Relaxed crystal structures

ZnZrN2 (P63mc), relaxed in r2SCAN+rVV10:
{"group": "P6_3mc", "cell": {"a": 3.278, "c": 10.492}, "sites": [["N", "2a", 0, 0, 0], ["Zr", "2b", "1/3", "2/3", 0.0923], ["N", "2b", "1/3", "2/3", 0.7219], ["Zn", "2a", 0, 0, 0.3161]]}

TaZnCN (P63mc), relaxed in r2SCAN+rVV10:
{"group": "P6_3mc", "cell": {"a": 3.18, "c": 10.515}, "sites": [["N", "2a", 0, 0, 0], ["Ta", "2b", "1/3", "2/3", 0.1015], ["C", "2b", "1/3", "2/3", 0.7153], ["Zn", "2a", 0, 0, 0.316]]}

ScZnPS (P63mc), relaxed in r2SCAN+rVV10:
{"group": "P6_3mc", "cell": {"a": 3.794, "c": 12.3}, "sites": [["S", "2a", 0, 0, 0], ["Sc", "2b", "1/3", "2/3", 0.1104], ["P", "2b", "1/3", "2/3", 0.7383], ["Zn", "2a", 0, 0, 0.3125]]}

LuZnPS (P63mc), relaxed in r2SCAN+rVV10:
{"group": "P6_3mc", "cell": {"a": 3.886, "c": 12.475}, "sites": [["S", "2a", 0, 0, 0], ["Lu", "2b", "1/3", "2/3", 0.1137], ["P", "2b", "1/3", "2/3", 0.7458], ["Zn", "2a", 0, 0, 0.3141]]}

LuZn2PS2 (P63mc), relaxed in r2SCAN+rVV10:
{"group": "P6_3mc", "cell": {"a": 3.859, "c": 18.648}, "sites": [["S", "2b", "1/3", "2/3", 0], ["Lu", "2b", "1/3", "2/3", 0.577], ["P", "2a", 0, 0, 0.1656], ["Zn", "2b", "1/3", "2/3", 0.2119], ["S", "2b", "1/3", "2/3", 0.3362], ["Zn", "2b", "1/3", "2/3", 0.8749]]}

LuZnPSe (P63mc), relaxed in r2SCAN+rVV10:
{"group": "P6_3mc", "cell": {"a": 3.927, "c": 12.905}, "sites": [["Se", "2a", 0, 0, 0], ["Lu", "2b", "1/3", "2/3", 0.1216], ["P", "2b", "1/3", "2/3", 0.7472], ["Zn", "2a", 0, 0, 0.3118]]}

YZnPSe (P63mc), relaxed in r2SCAN+rVV10:
{"group": "P6_3mc", "cell": {"a": 3.991, "c": 13.032}, "sites": [["Se", "2a", 0, 0, 0], ["Y", "2b", "1/3", "2/3", 0.1237], ["P", "2b", "1/3", "2/3", 0.7523], ["Zn", "2a", 0, 0, 0.3135]]}
